Relaxed structures from a DFT study of the aqueous cleavage of the Si-O bond of SiF2-O in the ring SiF2O(SiH2O) (a cluster model of strained SiO2) by acid hydrolysis with H3O⁺; 3 further explicit waters

They can include metastable forms and fragments. Learned potentials proposed many of the starting structures.

The reactants' complex (2 F, 11 H, 6 O and 2 Si atoms, charge +1, singlet), relaxed in B3LYP-D4 in a continuum of water:
21
pbc="F F F"
F 1.729 -0.327 0.72
Si 0.828 0.122 1.935
F 1.322 -0.765 3.149
O 0.763 1.728 2.259
Si -0.932 1.746 2.054
O -0.802 0.072 1.698
O 0.38 1.633 -1.023
O -2.016 -1.527 -0.235
O 1.696 -2.244 -1.818
O -0.342 -0.665 -1.961
H -1.634 1.978 3.323
H -1.401 2.554 0.926
H -0.053 0.254 -1.624
H 1.309 1.835 -1.217
H -0.122 2.38 -1.386
H -1.753 -0.997 0.549
H -2.935 -1.279 -0.422
H 2.254 -2.233 -2.613
H 0.473 -1.28 -1.918
H 2.281 -1.959 -1.096
H -1.046 -1.026 -1.3

The products' complex (2 F, 11 H, 6 O and 2 Si atoms, charge +1, singlet), relaxed in B3LYP-D4 in a continuum of water:
21
pbc="F F F"
F -2.739 -2.084 1.263
Si -1.981 -0.852 0.592
F -3.142 0.063 -0.003
O -1.186 -0.066 1.736
Si 0.195 0.695 2.231
O 1.322 0.597 1.022
O 1.482 -1.858 -0.115
O 1.164 1.948 -1.186
O -1.072 -1.327 -0.649
O -0.387 0.594 -2.565
H -0.081 2.126 2.427
H 0.661 0.006 3.447
H 2.065 -1.943 -0.888
H 1.546 -0.306 0.67
H 1.671 -2.632 0.441
H 0.796 2.835 -1.016
H 1.245 1.47 -0.29
H -0.131 -1.63 -0.49
H -0.726 -0.121 -1.978
H 0.466 1.396 -1.791
H -1.169 1.09 -2.857

An intermediate (2 F, 11 H, 6 O and 2 Si atoms, charge +1, singlet), relaxed in B3LYP-D4 in a continuum of water:
21
pbc="F F F"
F -0.609 -1.953 1.717
Si 0.34 -1.497 0.486
F 0.04 -2.864 -0.391
O 2.006 -1.742 0.532
Si 2.439 -0.337 1.327
O 0.817 0.051 1.361
O -0.555 2.003 1.795
O -1.685 -1.42 -2.685
O -0.468 -0.561 -0.698
O -0.873 2.012 -0.806
H 3.024 -0.574 2.658
H 3.253 0.574 0.504
H -0.043 2.739 2.176
H -0.77 2.24 0.843
H 0.102 1.114 1.673
H -1.12 -1.953 -3.269
H -2.423 -2.005 -2.441
H -0.572 0.449 -0.698
H -0.972 -0.979 -1.534
H -1.726 2.205 -1.231
H -0.205 2.498 -1.32
